Relaxed point defects in LaCdNi4 (Pmma)

Each is one defect in a periodic cell, named by the atoms that it adds and removes. Nearby atoms may have rearranged, and its site needn't be the most stable one. Unless it was free, the lattice is the bulk crystal's, which may come from another functional.

One interstitial H atom (Cd4HLa4Ni16), relaxed in r2SCAN with the lattice free:
25
Lattice="-8.8204 0.0024 -5.2313 8.8204 -4.1185 0.0019 -17.6407 0 0" pbc="T T T"
H -10.991 -3.664 -4.174
La -24.252 -0.016 -3.988
La -15.371 -0.015 -3.987
Ni -10.991 -2.056 -3.803
Ni -2.171 -2.09 -3.765
Ni -12.351 -0.018 -3.725
Ni -9.631 -0.018 -3.725
Ni -21.269 -0.042 -3.644
Ni -18.354 -0.042 -3.644
Ni -17.584 -2.099 -2.644
Ni -13.225 -2.058 -2.643
Ni -8.758 -2.058 -2.643
Ni -4.399 -2.099 -2.644
Ni -16.738 -0.017 -1.609
Ni -14.075 -0.021 -1.566
Ni -7.907 -0.021 -1.566
Ni -5.245 -0.017 -1.609
Ni -15.401 -2.08 -1.518
Ni -6.582 -2.08 -1.518
La -10.991 -0.021 -1.387
La -2.171 -0.019 -1.308
Cd -13.192 -2.068 -0.033
Cd -8.791 -2.068 -0.033
Cd -4.385 -2.086 -0.035
Cd 0.043 -2.086 -0.035
